Relaxed point defects in Sc2Ti3O9 (C2/c)

Each is one defect in a periodic cell, named by the atoms that it adds and removes. Nearby atoms may have rearranged, and its site needn't be the most stable one. Unless it was free, the lattice is the bulk crystal's, which may come from another functional.

O in place of one Sc atom (O73Sc15Ti24, charge +2, atomic moments summing to 0.9 μB), loosely relaxed in r2SCAN:
112
Lattice="-6.7225 -2.5204 -7.0915 8.6938 -7.5611 0.16 -1.9713 -10.0815 6.9315" pbc="T T T"
O 1.522 -11.031 -5.214
O -3.433 -6.64 -4.783
Sc -6.076 -5.125 -4.415
O 0.528 -8.465 -4.297
Ti -2.535 -10.023 -4.091
O -4.372 -9.167 -4.123
Sc 2.6 -7.612 -4.14
Ti -2.551 -4.99 -4.062
O -4.407 -4.137 -3.985
O -0.842 -10.883 -3.867
O -0.864 -5.754 -3.651
Ti 1.026 -10.139 -3.512
Ti 0.958 -5.081 -3.475
O -5.849 -6.91 -3.412
O 2.829 -9.437 -3.232
O -2.249 -8.469 -3.091
Ti -4.104 -7.647 -3.011
O -2.317 -3.414 -3.013
Ti 4.583 -10.103 -2.871
O -7.183 -9.233 -2.799
Sc -0.611 -12.583 -2.727
O 1.504 -11.791 -2.656
O 1.467 -6.67 -2.679
Sc -0.472 -7.58 -2.591
O -3.238 -10.983 -2.349
O -3.294 -5.943 -2.307
O 5.335 -8.414 -2.109
O 0.388 -9.352 -1.834
O 0.491 -14.24 -1.746
O 0.471 -4.179 -1.709
O -4.426 -13.512 -1.319
O -4.429 -8.48 -1.347
O 4.322 -5.847 -1.152
O 4.259 -10.867 -1.069
Sc -7.056 -10.024 -0.898
O -0.473 -16.79 -0.817
Sc 1.552 -12.595 -0.765
O -0.515 -11.772 -0.838
O -0.748 -6.645 -0.815
O -0.512 -1.675 -0.795
Ti -3.576 -10.144 -0.687
Ti -3.616 -5.157 -0.662
Sc 1.607 -2.589 -0.735
Ti -3.573 -15.085 -0.634
O -5.378 -11.003 -0.581
Ti 5.233 -7.385 -0.555
O 2.948 -7.956 -0.455
O 3.296 -13.466 -0.422
O 1.883 -7.255 -0.432
O 3.343 -3.467 -0.382
O -1.865 -9.426 -0.251
O -1.837 -14.434 -0.225
Ti -8.534 -12.619 -0.208
O -1.917 -4.24 -0.19
Ti 0.014 -10.013 -0.136
O 6.91 -6.875 -0.087
Ti -0.255 -5.036 -0.067
Ti 0.001 -15.122 0.004
O -6.808 -13.354 0.067
O 1.959 -6.03 0.115
O 1.86 -15.778 0.215
O 1.823 -10.779 0.196
O -3.308 -11.692 0.43
O 5.134 -9.172 0.388
O -3.324 -6.63 0.436
O -3.208 -16.697 0.484
Ti -5.078 -12.533 0.515
Ti 3.572 -15.065 0.653
Ti 3.843 -4.917 0.712
Sc -1.501 -17.694 0.782
O 0.504 -13.482 0.842
Sc -1.591 -12.612 0.755
Ti 3.518 -10.281 0.785
Sc -1.646 -7.658 0.772
O 0.543 -3.488 0.82
O 0.556 -18.53 0.86
O 0.369 -8.49 0.876
Sc 7.021 -9.983 0.955
O -4.243 -14.209 1.181
O -4.233 -9.132 1.167
O 4.541 -6.673 1.274
O 4.434 -11.725 1.386
O -0.474 -16.035 1.727
O -0.479 -5.965 1.713
O -0.5 -11.016 1.765
O -5.426 -11.68 2.179
O 3.249 -14.211 2.322
O 3.254 -9.159 2.254
O -1.501 -13.464 2.636
Sc 0.614 -12.647 2.731
O -1.515 -8.451 2.669
Sc 0.625 -7.605 2.698
O 7.213 -10.978 2.761
Ti -4.533 -9.984 2.818
O 2.324 -16.713 3.036
O 2.316 -11.67 3.024
Ti 4.152 -12.606 3.133
O -2.843 -10.767 3.281
O 5.877 -13.316 3.42
Ti -0.963 -10.129 3.389
Ti -0.951 -5.061 3.455
O 0.85 -14.422 3.722
O 0.864 -9.401 3.686
Ti 2.567 -15.129 4.022
O 4.411 -16.027 4.075
O 4.404 -10.992 4.059
Ti 2.573 -10.13 4.085
Sc -2.567 -12.572 4.225
O -0.486 -11.748 4.326
Sc 6.137 -15.123 4.403
O 3.456 -13.481 4.797
O -1.43 -9.181 5.241

O in place of one Ti atom (O73Sc16Ti23, charge -2), loosely relaxed in r2SCAN:
112
Lattice="-6.7225 -2.5204 -7.0915 8.6938 -7.5611 0.16 -1.9713 -10.0815 6.9315" pbc="T T T"
O -1.363 -6.64 -6.487
O 1.451 -11 -5.229
O -3.52 -6.61 -4.773
Sc -6.127 -5.03 -4.38
O 0.358 -8.377 -4.335
Sc 2.598 -7.524 -4.256
Ti -2.572 -10.034 -4.095
O -4.436 -9.144 -4.043
Ti -2.478 -4.948 -4.031
O -0.92 -10.8 -3.747
O -0.783 -5.778 -3.748
Ti -7.698 -7.556 -3.631
O -4.402 -4.248 -3.628
Ti 1.046 -9.983 -3.492
O 2.617 -9.246 -3.365
O -5.879 -6.828 -3.397
O -2.334 -8.485 -3.045
Ti -4.158 -7.628 -2.972
O -2.092 -3.591 -3.002
O -7.186 -9.203 -2.802
Sc -0.592 -12.536 -2.733
O 1.473 -11.714 -2.664
Sc -0.657 -7.512 -2.725
O 1.492 -6.674 -2.643
O 4.22 -10.786 -2.457
O -3.286 -10.982 -2.318
O -3.114 -6.078 -2.232
O 5.612 -8.237 -2.108
O 0.52 -14.199 -1.744
O 0.453 -9.156 -1.732
O 0.51 -4.127 -1.731
O -4.467 -13.529 -1.33
O -4.462 -8.499 -1.332
O 3.929 -11.396 -1.161
O 4.249 -5.946 -1.173
O -0.51 -16.753 -0.857
Sc -7.087 -10.064 -0.924
Sc 1.751 -12.542 -0.807
O -0.489 -11.73 -0.849
Sc 1.622 -7.532 -0.786
O -0.493 -6.687 -0.83
O -0.501 -1.651 -0.839
Sc 1.615 -2.452 -0.749
Ti -3.612 -15.159 -0.625
O -5.398 -11.005 -0.628
Ti -3.608 -10.119 -0.599
Ti -3.508 -5.253 -0.617
O 3.297 -8.513 -0.471
Ti 5.091 -7.621 -0.527
O 3.335 -13.653 -0.406
O 3.284 -3.426 -0.414
O -1.846 -14.429 -0.21
O -1.839 -9.406 -0.22
O -1.838 -4.388 -0.187
Ti 0.008 -15.097 -0.02
Ti 0.018 -10.089 -0.036
O 6.85 -6.863 -0.011
Ti 0.031 -5.039 -0.002
O -6.874 -13.298 0.116
O 1.821 -15.852 0.248
O 1.814 -10.769 0.245
Ti 8.649 -7.54 0.169
O 1.838 -5.739 0.213
O -3.286 -11.726 0.378
Ti -5.132 -12.534 0.526
O 5.361 -9.26 0.504
O -3.289 -6.708 0.521
Sc -1.624 -17.638 0.745
Ti 3.546 -15.153 0.735
Sc -1.584 -12.618 0.733
Ti 3.554 -10.007 0.688
Sc -1.568 -7.626 0.741
Ti 3.563 -4.97 0.716
O 0.485 -18.489 0.806
O 0.551 -13.445 0.791
O 0.523 -8.42 0.815
O 0.517 -3.377 0.832
Sc 7.082 -10.118 0.879
O -4.249 -9.196 1.134
O -4.308 -14.201 1.187
O 4.42 -11.692 1.302
O 4.397 -6.636 1.324
O -0.492 -15.988 1.704
O -0.481 -10.984 1.722
O -0.477 -5.942 1.734
O -5.4 -11.591 2.04
O 3.222 -14.147 2.307
O 3.214 -9.146 2.274
O -1.453 -13.447 2.617
O -1.458 -8.411 2.627
Sc 0.664 -12.639 2.684
Sc 0.638 -7.609 2.707
O 7.225 -10.935 2.774
Ti -4.638 -10.121 2.921
O 2.334 -16.687 3.027
Ti 4.118 -12.517 2.968
O 2.328 -11.664 3.047
O -2.79 -10.74 3.204
O 5.875 -13.246 3.418
Ti -0.976 -10.086 3.445
Ti -0.961 -15.09 3.482
O 0.859 -14.422 3.674
O 0.856 -9.391 3.683
O 4.417 -15.909 3.973
O 4.411 -10.944 4.036
Ti 2.636 -15.155 4.138
Sc -2.586 -12.521 4.196
Ti 2.598 -10.104 4.158
O -0.458 -11.729 4.286
Sc 6.117 -15.075 4.355
O 3.447 -13.472 4.813
O -1.484 -9.175 5.19

O in place of one Ti atom (O73Sc16Ti23, charge -4), loosely relaxed in r2SCAN:
112
Lattice="-6.7225 -2.5204 -7.0915 8.6938 -7.5611 0.16 -1.9713 -10.0815 6.9315" pbc="T T T"
O -1.279 -6.713 -6.532
O 1.538 -11.086 -4.985
O -3.44 -6.645 -4.782
O 0.5 -8.442 -4.259
Sc -6.079 -5.099 -4.313
Sc 2.595 -7.63 -4.206
Ti -2.576 -10.034 -4.113
Ti -2.583 -4.985 -4.107
O -4.394 -9.186 -4.024
O -4.371 -4.156 -4.019
O -0.853 -10.775 -3.687
O -0.847 -5.744 -3.661
Ti 1.059 -10.137 -3.519
O -5.849 -6.912 -3.384
O 2.858 -9.41 -3.199
O -2.29 -8.465 -3.067
Ti -4.112 -7.604 -2.973
O -2.302 -3.445 -3.008
Ti 4.6 -10.123 -2.792
O -7.2 -9.206 -2.778
Sc -0.578 -12.588 -2.739
Sc -0.582 -7.561 -2.703
O 1.489 -6.685 -2.619
O 1.516 -11.767 -2.55
O -3.236 -10.987 -2.304
O -3.238 -5.966 -2.271
O 5.402 -8.479 -2.126
O 0.497 -14.212 -1.71
O 0.514 -9.15 -1.679
O 0.509 -4.167 -1.736
O -4.356 -13.498 -1.308
O -4.387 -8.449 -1.323
O 4.25 -11.018 -1.162
O 4.123 -5.946 -1.199
O -0.498 -16.765 -0.854
O -0.499 -1.803 -0.925
O -0.502 -11.732 -0.847
Sc -7.15 -10.21 -0.836
O -0.496 -6.669 -0.827
Sc 1.615 -12.576 -0.705
Sc 1.611 -7.502 -0.722
Sc 1.514 -2.254 -0.664
Ti -3.541 -15.229 -0.602
O -5.338 -10.975 -0.579
Ti -3.549 -10.132 -0.637
Ti -3.536 -5.07 -0.623
O 3.319 -13.519 -0.445
O 3.284 -8.482 -0.403
Ti 5.09 -7.625 -0.426
O -1.819 -14.446 -0.245
O -1.816 -9.349 -0.233
O -1.838 -4.315 -0.161
Ti 0.036 -15.141 -0.058
Ti 0.009 -4.938 -0.103
Ti 0.005 -10.074 0.012
O 1.86 -15.818 0.177
O -6.637 -13.303 0.216
O 1.837 -10.782 0.244
O 1.826 -5.707 0.258
O -3.207 -11.641 0.428
O 6.863 -7.319 0.42
O -3.291 -6.643 0.438
Ti -5.072 -12.561 0.491
Ti 3.567 -15.072 0.621
O 5.339 -9.281 0.578
Ti 3.552 -4.937 0.601
Sc -1.483 -17.886 0.677
Sc -1.567 -12.647 0.73
Ti 3.577 -10.052 0.674
Sc -1.578 -7.557 0.741
O 0.517 -13.481 0.844
O 0.54 -18.357 0.903
Sc 7.224 -9.868 0.85
O 0.53 -8.41 0.856
O 0.538 -3.37 0.864
O -4.253 -9.169 1.14
O -4.141 -14.223 1.206
O 4.39 -11.739 1.325
O 4.409 -6.663 1.304
O -0.515 -16.011 1.735
O -0.48 -11.002 1.696
O -0.484 -5.951 1.76
O -5.367 -11.685 2.183
O 3.225 -14.178 2.256
O 3.273 -9.171 2.309
O -1.477 -13.468 2.621
O -1.484 -8.411 2.587
Sc 0.61 -12.612 2.725
O 7.225 -10.962 2.792
Ti -4.566 -10.027 2.796
Sc 0.622 -7.59 2.753
O 2.308 -16.742 3.031
Ti 4.114 -12.576 2.986
O 2.32 -11.701 3.075
O -2.831 -10.727 3.244
Ti -0.986 -15.162 3.377
O 5.858 -13.298 3.413
Ti -0.987 -5.085 3.394
Ti -0.999 -10.028 3.553
O 0.849 -14.431 3.655
O 0.903 -9.4 3.676
O 4.378 -15.928 3.891
O 4.434 -10.984 4.02
Ti 2.552 -15.188 4.107
Ti 2.62 -10.133 4.141
Sc -2.576 -12.549 4.195
O -0.454 -11.724 4.29
Sc 6.109 -15.125 4.38
O 3.436 -13.524 4.794
O -1.405 -9.098 5.051
O 4.709 -16.579 6.125
O 1.296 -13.448 6.55

O in place of one Ti atom (O73Sc16Ti23, charge -6), loosely relaxed in r2SCAN:
112
Lattice="-6.7225 -2.5204 -7.0915 8.6938 -7.5611 0.16 -1.9713 -10.0815 6.9315" pbc="T T T"
Ti 1.884 -10.084 -6.849
O 1.488 -10.985 -5.217
O -4.167 -4.06 -5.039
O -3.359 -6.754 -4.793
O 0.391 -8.371 -4.288
Sc -5.874 -4.93 -4.3
Sc 2.608 -7.618 -4.179
Ti -2.621 -10.097 -4.145
O -4.42 -9.164 -4.031
Ti -2.725 -4.909 -4.027
O -0.752 -5.711 -3.836
O -0.903 -10.829 -3.717
O -5.905 -6.991 -3.595
Ti 0.986 -9.96 -3.363
O 2.65 -9.352 -3.281
O -2.311 -8.589 -3.068
Ti -4.03 -7.518 -3.017
O -4.387 -5.287 -2.909
O -2.286 -3.596 -2.914
O -7.218 -9.213 -2.785
Sc -0.612 -12.546 -2.707
Sc -0.78 -7.412 -2.683
O 1.493 -11.718 -2.629
O 1.479 -6.668 -2.613
O -3.31 -10.982 -2.269
O -2.587 -6.344 -2.209
O 5.573 -8.21 -2.091
O 0.58 -14.175 -1.718
O 0.415 -9.139 -1.705
O 0.493 -4.098 -1.704
O -4.419 -8.43 -1.356
O -4.492 -13.497 -1.256
O 4.251 -5.891 -1.175
Ti -3.618 -5.138 -1.019
O 4.159 -11.082 -0.915
Sc -7.101 -10.079 -0.902
O -0.482 -16.742 -0.818
O -0.518 -11.739 -0.811
O -0.445 -6.685 -0.774
O -0.57 -1.646 -0.818
Sc 1.691 -12.452 -0.748
Sc 1.565 -7.535 -0.737
Sc 1.581 -2.433 -0.698
Ti -3.562 -15.102 -0.589
Ti -3.705 -10.144 -0.593
O 3.316 -13.536 -0.488
O -5.412 -10.972 -0.548
Ti 5.092 -7.594 -0.479
O 3.289 -8.429 -0.415
O -1.746 -14.449 -0.296
O -6.951 -13.121 -0.174
O -1.856 -9.364 -0.185
O -1.837 -4.35 -0.216
Ti 0.121 -15.058 -0.076
O 6.835 -6.786 -0.008
Ti -0.038 -4.977 -0.045
Ti -0.117 -10.093 0.089
O 1.879 -15.817 0.193
O 1.851 -5.715 0.215
O 1.786 -10.719 0.281
O -3.287 -16.72 0.376
O -3.308 -11.667 0.44
O -3.307 -6.567 0.356
Ti 3.616 -10.089 0.547
O 5.401 -9.144 0.591
Ti 3.582 -4.997 0.626
Ti 3.663 -15.061 0.669
Ti -5.2 -12.724 0.679
O 0.479 -18.478 0.847
Sc -1.593 -17.599 0.788
O 0.541 -13.435 0.838
Sc -1.711 -12.712 0.77
Sc -1.652 -7.551 0.754
O 0.483 -8.42 0.863
O 0.492 -3.364 0.876
Sc 7.066 -10.13 0.963
O -3.879 -14.111 1.171
O -4.231 -9.088 1.16
O 4.414 -6.641 1.309
O 4.457 -11.554 1.547
O -0.41 -15.999 1.74
O -0.551 -10.991 1.74
O -0.535 -5.966 1.728
O -5.409 -11.523 2.038
O 3.259 -14.141 2.279
O 3.196 -9.176 2.356
O -1.528 -8.408 2.629
O -1.479 -13.432 2.663
Sc 0.587 -12.6 2.737
Sc 0.631 -7.584 2.737
O 7.18 -10.926 2.821
Ti 4.12 -12.502 3.028
Ti -4.659 -10.089 2.952
O 2.296 -16.689 3.059
O 2.268 -11.676 3.127
O -2.837 -10.783 3.253
Ti -1.003 -15.165 3.381
O 5.846 -13.245 3.423
Ti -0.917 -5.011 3.398
Ti -1.067 -10.037 3.553
O 0.869 -14.379 3.688
O 0.794 -9.376 3.73
O 4.404 -15.896 3.974
Ti 2.606 -15.105 4.115
Sc -2.666 -12.586 4.237
O 4.372 -10.944 4.178
Ti 2.579 -10.087 4.152
O -0.525 -11.717 4.321
Sc 6.082 -15.014 4.375
O 3.435 -13.476 4.818
O -1.572 -9.119 5.157
O 1.318 -13.423 6.583

O in place of one Ti atom (O73Sc16Ti23, charge -1, atomic moments summing to 0.9 μB), loosely relaxed in r2SCAN:
112
Lattice="-6.7225 -2.5204 -7.0915 8.6938 -7.5611 0.16 -1.9713 -10.0815 6.9315" pbc="T T T"
O -1.36 -6.642 -6.486
O 1.457 -11.011 -5.218
O -3.537 -6.575 -4.771
Sc -6.154 -5.072 -4.387
O 0.406 -8.404 -4.322
Sc 2.607 -7.574 -4.243
Ti -2.569 -9.995 -4.075
O -4.435 -9.125 -4.029
Ti -2.433 -4.987 -4.039
O -0.783 -5.795 -3.752
O -0.919 -10.778 -3.722
O -4.441 -4.111 -3.685
Ti 1.046 -10.028 -3.489
O -5.894 -6.83 -3.379
O 2.643 -9.304 -3.31
O -2.331 -8.442 -3.035
Ti -4.167 -7.601 -2.964
O -2.116 -3.59 -3.004
O -7.195 -9.207 -2.799
Sc -0.613 -12.532 -2.739
Sc -0.614 -7.54 -2.723
O 1.483 -11.738 -2.649
O 4.325 -10.697 -2.554
O 1.507 -6.687 -2.64
O -3.287 -10.977 -2.31
O -3.179 -6.008 -2.252
O 5.599 -8.272 -2.105
O 0.482 -14.217 -1.743
O 0.464 -9.167 -1.723
O 0.512 -4.14 -1.728
O -4.461 -13.529 -1.332
O 4.057 -11.196 -1.346
O -4.457 -8.468 -1.317
O 4.258 -5.94 -1.167
Sc -7.094 -10.07 -0.921
O -0.525 -16.772 -0.849
Sc 1.647 -12.61 -0.782
O -0.498 -11.747 -0.843
Sc 1.623 -7.524 -0.772
O -0.49 -6.698 -0.835
O -0.502 -1.657 -0.836
Sc 1.613 -2.461 -0.749
Ti -3.62 -15.167 -0.631
O -5.395 -11.002 -0.623
Ti -3.607 -10.118 -0.592
Ti -3.516 -5.269 -0.566
O 3.3 -8.489 -0.451
Ti 5.106 -7.613 -0.523
O 3.335 -13.571 -0.403
O -1.857 -14.433 -0.202
O -1.826 -9.421 -0.213
O -1.842 -4.387 -0.19
Ti -0.037 -15.126 -0.004
Ti 0.032 -10.101 -0.045
O 6.854 -6.874 -0.014
Ti 0.027 -5.05 0.003
O -6.874 -13.305 0.115
O 1.82 -15.839 0.23
O 1.863 -10.792 0.18
Ti 8.657 -7.55 0.167
O 1.84 -5.734 0.223
O -3.297 -11.717 0.392
Ti -5.135 -12.54 0.532
O 5.358 -9.241 0.53
O -3.269 -6.717 0.495
Ti 3.53 -15.159 0.703
Sc -1.595 -12.619 0.748
Ti 3.541 -9.956 0.727
Sc -1.542 -7.645 0.744
Ti 3.565 -4.965 0.723
O 0.492 -18.501 0.812
Sc -1.626 -17.663 0.757
O 0.523 -13.47 0.809
O 0.533 -8.441 0.823
O 0.51 -3.385 0.827
Sc 7.074 -10.121 0.878
O -4.265 -9.185 1.135
O -4.306 -14.204 1.192
O 4.412 -11.682 1.237
O 4.408 -6.617 1.342
O -0.484 -16.014 1.714
O -0.462 -10.994 1.724
O -0.478 -5.949 1.736
O -5.427 -11.594 2.047
O 3.238 -14.156 2.287
O 3.197 -9.108 2.293
O -1.461 -13.466 2.624
O -1.459 -8.421 2.631
Sc 0.657 -12.629 2.69
Sc 0.644 -7.608 2.714
O 7.221 -10.935 2.776
Ti 4.101 -12.516 2.946
Ti -4.641 -10.128 2.924
O 2.324 -16.701 3.042
O 2.329 -11.652 3.022
O -2.795 -10.751 3.201
O 5.862 -13.254 3.399
Ti -0.98 -10.093 3.446
Ti -0.919 -15.092 3.493
Ti 7.69 -12.61 3.622
O 0.866 -14.423 3.674
O 0.855 -9.393 3.693
O 4.415 -15.928 3.984
O 4.407 -10.946 4.007
Ti 2.647 -15.163 4.139
Sc -2.579 -12.535 4.199
Ti 2.591 -10.097 4.167
O -0.458 -11.734 4.289
Sc 6.116 -15.082 4.354
O 3.444 -13.466 4.793
O -1.488 -9.181 5.191
O 1.317 -13.512 6.513

O in place of one Ti atom (O73Sc16Ti23, charge -3, atomic moments summing to 0.9 μB), loosely relaxed in r2SCAN:
112
Lattice="-6.7225 -2.5204 -7.0915 8.6938 -7.5611 0.16 -1.9713 -10.0815 6.9315" pbc="T T T"
O 1.496 -11.085 -5.012
O -3.418 -6.651 -4.793
O 0.504 -8.437 -4.271
Sc -6.09 -5.077 -4.323
Sc 2.636 -7.64 -4.178
Ti -2.576 -10.037 -4.124
Ti -2.554 -4.997 -4.113
O -4.393 -9.188 -4.04
O -4.364 -4.17 -4.021
O -0.861 -10.779 -3.684
O -0.831 -5.745 -3.666
Ti 1.038 -10.141 -3.526
O -5.839 -6.899 -3.402
O 2.859 -9.432 -3.202
O -2.289 -8.471 -3.079
Ti -4.106 -7.612 -2.984
O -2.296 -3.452 -3.013
Ti 4.592 -10.157 -2.812
O -7.19 -9.209 -2.781
Sc -0.583 -12.587 -2.727
Sc -0.586 -7.56 -2.708
O 1.511 -11.762 -2.562
O 1.498 -6.693 -2.615
O -3.248 -10.992 -2.313
O -3.227 -5.974 -2.284
O 5.404 -8.484 -2.119
O 0.515 -14.205 -1.715
O 0.502 -9.158 -1.686
O 0.514 -4.148 -1.727
O -4.366 -13.501 -1.305
O -4.385 -8.448 -1.333
O 4.249 -11.023 -1.162
O 4.154 -5.96 -1.207
O -0.483 -16.747 -0.856
O -0.54 -1.763 -0.886
O -0.506 -11.739 -0.839
Sc -7.156 -10.218 -0.84
O -0.493 -6.67 -0.831
Sc 1.617 -12.563 -0.713
Sc 1.575 -7.513 -0.724
Ti -3.543 -15.215 -0.604
O -5.34 -10.972 -0.578
Ti -3.553 -10.14 -0.65
Ti -3.532 -5.084 -0.646
Sc 1.502 -2.24 -0.645
Ti 4.967 -7.717 -0.473
O 3.323 -13.515 -0.447
O 3.255 -8.511 -0.428
O -1.812 -14.448 -0.246
O -1.82 -9.349 -0.237
O -1.83 -4.336 -0.168
Ti 0.069 -15.111 -0.071
Ti 0.03 -4.951 -0.096
Ti -0.022 -10.082 0.012
O 1.87 -15.818 0.172
O -6.652 -13.284 0.232
O 1.84 -5.715 0.243
O 1.832 -10.782 0.254
O -3.245 -16.795 0.388
O -3.209 -11.641 0.424
O 6.884 -7.221 0.365
O -3.288 -6.646 0.425
Ti -5.076 -12.557 0.494
Ti 3.576 -15.072 0.611
O 5.325 -9.272 0.578
Ti 3.566 -4.941 0.598
Sc -1.42 -17.721 0.745
Sc -1.574 -12.655 0.746
Ti 3.563 -10.108 0.704
Sc -1.576 -7.56 0.742
O 0.526 -13.475 0.849
O 0.548 -18.348 0.919
Sc 7.186 -9.951 0.869
O 0.519 -8.42 0.853
O 0.528 -3.371 0.865
O -4.238 -9.164 1.134
O -4.137 -14.224 1.199
O 4.392 -11.74 1.327
O 4.429 -6.687 1.29
O -0.495 -16.009 1.74
O -0.492 -11 1.705
O -0.469 -5.953 1.75
O -5.364 -11.683 2.189
O 3.254 -14.195 2.267
O 3.257 -9.178 2.301
O -1.475 -13.473 2.638
O -1.484 -8.409 2.591
Sc 0.594 -12.6 2.735
Sc 0.624 -7.606 2.747
O 7.221 -10.964 2.796
Ti -4.544 -10.027 2.772
O 2.337 -16.732 3.029
Ti 4.116 -12.58 3.007
O 2.315 -11.703 3.075
O -2.835 -10.747 3.246
Ti -0.959 -15.154 3.401
O 5.871 -13.266 3.394
Ti -0.948 -5.081 3.384
Ti -1.026 -10.03 3.567
O 0.864 -14.43 3.658
O 0.878 -9.404 3.699
O 4.411 -15.961 3.93
O 4.428 -10.98 4.021
Ti 2.58 -15.18 4.092
Ti 2.606 -10.137 4.141
Sc -2.576 -12.551 4.225
O -0.468 -11.717 4.31
Sc 6.124 -15.075 4.351
O 3.453 -13.519 4.788
O -1.48 -9.09 5.061
O 4.636 -16.539 6.223
O 1.298 -13.446 6.554

O in place of one Ti atom (O73Sc16Ti23, charge -5, atomic moments summing to 0.9 μB), loosely relaxed in r2SCAN:
112
Lattice="-6.7225 -2.5204 -7.0915 8.6938 -7.5611 0.16 -1.9713 -10.0815 6.9315" pbc="T T T"
Ti 1.888 -10.08 -6.836
O 1.481 -10.984 -5.211
O -4.255 -3.991 -4.933
O -3.429 -6.74 -4.785
O 0.38 -8.375 -4.281
Sc -5.97 -4.98 -4.305
Ti -2.571 -10.144 -4.169
Sc 2.605 -7.606 -4.175
O -4.415 -9.222 -4.056
Ti -2.743 -4.903 -4.028
O -0.776 -5.727 -3.819
O -0.887 -10.846 -3.716
O -5.861 -6.966 -3.512
Ti 1.002 -9.958 -3.354
O 2.648 -9.328 -3.252
O -2.311 -8.617 -3.067
Ti -4.053 -7.681 -3.026
O -4.408 -4.948 -2.969
O -2.227 -3.593 -2.943
O -7.198 -9.22 -2.781
Sc -0.597 -12.57 -2.708
Sc -0.798 -7.419 -2.697
O 1.48 -11.719 -2.615
O 1.461 -6.665 -2.618
O -3.292 -10.998 -2.268
O -2.77 -6.305 -2.264
O 5.591 -8.21 -2.073
O 0.565 -14.187 -1.717
O 0.401 -9.14 -1.703
O 0.487 -4.104 -1.715
O -4.445 -8.483 -1.359
O -4.468 -13.501 -1.29
O 4.247 -5.892 -1.166
Ti -3.613 -5.068 -0.965
O 4.264 -10.981 -0.902
Sc -7.083 -10.071 -0.889
O -0.483 -16.75 -0.814
O -0.524 -11.739 -0.818
Sc 1.563 -7.538 -0.755
O -0.491 -6.685 -0.794
O -0.557 -1.641 -0.815
Sc 1.662 -12.498 -0.744
Sc 1.579 -2.443 -0.722
Ti -3.571 -15.103 -0.596
Ti -3.669 -10.161 -0.593
O 3.353 -13.503 -0.543
O -5.401 -10.99 -0.547
Ti 5.088 -7.587 -0.461
O 3.289 -8.417 -0.401
O 3.276 -3.351 -0.354
O -1.771 -14.444 -0.271
O -1.861 -9.377 -0.183
O -1.835 -4.354 -0.209
Ti 0.111 -15.082 -0.06
O -6.911 -13.166 -0.121
Ti -0.022 -4.978 -0.059
O 6.855 -6.79 -0.006
Ti -0.094 -10.092 0.072
O 1.875 -15.799 0.19
O 1.804 -10.735 0.247
O 1.833 -5.725 0.205
O -3.305 -16.72 0.391
O -3.308 -11.691 0.448
O -3.304 -6.577 0.362
Ti 3.611 -10.076 0.553
O 5.403 -9.108 0.64
Ti 3.566 -4.98 0.646
Ti 3.685 -15.059 0.671
Ti -5.181 -12.649 0.671
Sc -1.609 -17.602 0.797
O 0.537 -13.438 0.837
Sc -1.664 -12.688 0.757
O 0.482 -8.421 0.847
Sc -1.656 -7.558 0.754
O 0.492 -18.481 0.854
Sc 7.062 -10.131 0.945
O 0.495 -3.372 0.859
O -3.997 -14.138 1.157
O -4.233 -9.08 1.152
O 4.423 -6.624 1.319
O 4.466 -11.605 1.493
O -0.426 -15.999 1.737
O -0.53 -10.988 1.732
O -0.511 -5.968 1.742
O -5.408 -11.501 2.053
O 3.255 -14.144 2.264
O 3.219 -9.191 2.351
O -1.486 -13.435 2.649
O -1.512 -8.407 2.634
Sc 0.598 -12.612 2.737
Sc 0.614 -7.62 2.725
O 7.23 -10.934 2.817
Ti 4.129 -12.515 3.009
Ti -4.66 -10.073 2.986
O 2.295 -16.684 3.072
O 2.286 -11.686 3.1
O -2.826 -10.759 3.246
Ti -1.027 -15.161 3.382
O 5.873 -13.248 3.428
Ti -0.908 -5.039 3.401
Ti -1.053 -10.041 3.553
O 0.862 -14.386 3.692
O 0.811 -9.393 3.717
O 4.407 -15.884 3.977
Ti 2.591 -15.104 4.132
O 4.393 -10.959 4.137
Ti 2.592 -10.106 4.143
Sc -2.653 -12.56 4.225
O -0.516 -11.722 4.312
Sc 6.093 -15.028 4.384
O 3.435 -13.476 4.819
O -1.537 -9.128 5.173
